Relaxed structures: Co(0001) on AlF3(10−10) (rhombohedral trifluoride structure)

The metal film is strained to fit the substrate, and the learned potential PET-MAD placed it. DFT then relaxed the substrate's upper half and the film's two nearest planes, with the rest of the film rigid.

The substrate's slab alone (12 Al and 36 F atoms), relaxed in r2SCAN+rVV10:
48
Lattice="-1.7228 4.4818 0 -11.6597 -4.4818 0 0 0 28.4661" pbc="T T F"
F -9.545 -3.097 5.5
F -5.054 2.615 5.503
F -7.877 0.176 6.797
F -1.625 1.316 6.797
Al -4.026 -1.445 6.904
F -11.884 -1.04 6.922
F -5.413 -0.468 6.921
Al -11.508 0.614 6.903
F -10.993 -3.19 7.902
F -6.192 1.727 7.905
F -3.051 -0.632 8.058
Al -6.809 -0.006 8.078
F -10.241 0.665 8.059
Al -0.953 2.166 8.077
F -7.124 -1.751 8.369
F -2.355 3.251 8.37
F -8.015 0.495 9.309
F -1.512 0.986 9.309
Al -7.773 -2.988 9.477
F -11.724 -1.414 9.477
Al -1.943 -0.747 9.477
F -5.545 -0.08 9.477
F -9.263 -2.014 9.749
F -4.12 2.014 9.749
F -3.298 -0.234 10.573
F -10.159 0.207 10.574
Al -10.625 -1.525 10.839
Al -4.804 0.74 10.839
F -7.009 -2.167 10.92
F -2.55 3.638 10.921
F -11.041 -3.253 11.028
F -6.271 1.743 11.029
F -11.916 -1.035 11.966
F -5.435 -0.489 11.967
Al -11.584 -4.424 12.291
F -9.495 -1.622 12.252
F -4.03 1.567 12.253
Al -7.46 2.249 12.292
F -8.069 0.512 12.481
F -1.541 0.941 12.481
F -7.135 -1.77 13.45
Al -8.546 -0.825 13.435
Al -2.79 1.614 13.435
F -2.378 3.263 13.448
F -10.879 -3.576 13.551
F -6.369 2.093 13.553
F -9.278 -0.429 14.822
F -3.067 0.842 14.828

The strained film alone (48 Co atoms), relaxed in r2SCAN+rVV10:
48
Lattice="-1.7228 4.4818 0 -11.6597 -4.4818 0 0 0 28.4661" pbc="T T F"
Co -8.558 -2.583 17.098
Co -10.932 -2.21 17.098
Co -4.672 -1.089 17.098
Co -7.046 -0.716 17.098
Co -9.42 -0.342 17.098
Co -11.794 0.031 17.098
Co -0.785 0.405 17.098
Co -3.159 0.778 17.098
Co -5.533 1.152 17.098
Co -7.907 1.525 17.098
Co -1.646 2.646 17.098
Co -4.02 3.019 17.098
Co -9.851 -3.08 19.055
Co -12.225 -2.707 19.055
Co -5.964 -1.587 19.055
Co -8.338 -1.213 19.055
Co -10.712 -0.84 19.055
Co -13.086 -0.466 19.055
Co -2.078 -0.093 19.055
Co -4.452 0.281 19.055
Co -6.826 0.654 19.055
Co -9.2 1.028 19.055
Co -2.939 2.148 19.055
Co -5.313 2.522 19.055
Co -8.564 -2.587 21.132
Co -10.938 -2.214 21.132
Co -4.677 -1.093 21.132
Co -7.051 -0.72 21.132
Co -9.425 -0.346 21.132
Co -11.799 0.027 21.132
Co -0.791 0.401 21.132
Co -3.165 0.774 21.132
Co -5.539 1.148 21.132
Co -7.913 1.521 21.132
Co -1.652 2.642 21.132
Co -4.026 3.015 21.132
Co -9.859 -3.085 23.136
Co -12.233 -2.712 23.136
Co -5.973 -1.591 23.136
Co -8.347 -1.218 23.136
Co -10.721 -0.844 23.136
Co -13.095 -0.471 23.136
Co -2.086 -0.097 23.136
Co -4.46 0.276 23.136
Co -6.834 0.65 23.136
Co -9.208 1.023 23.136
Co -2.947 2.144 23.136
Co -5.321 2.517 23.136
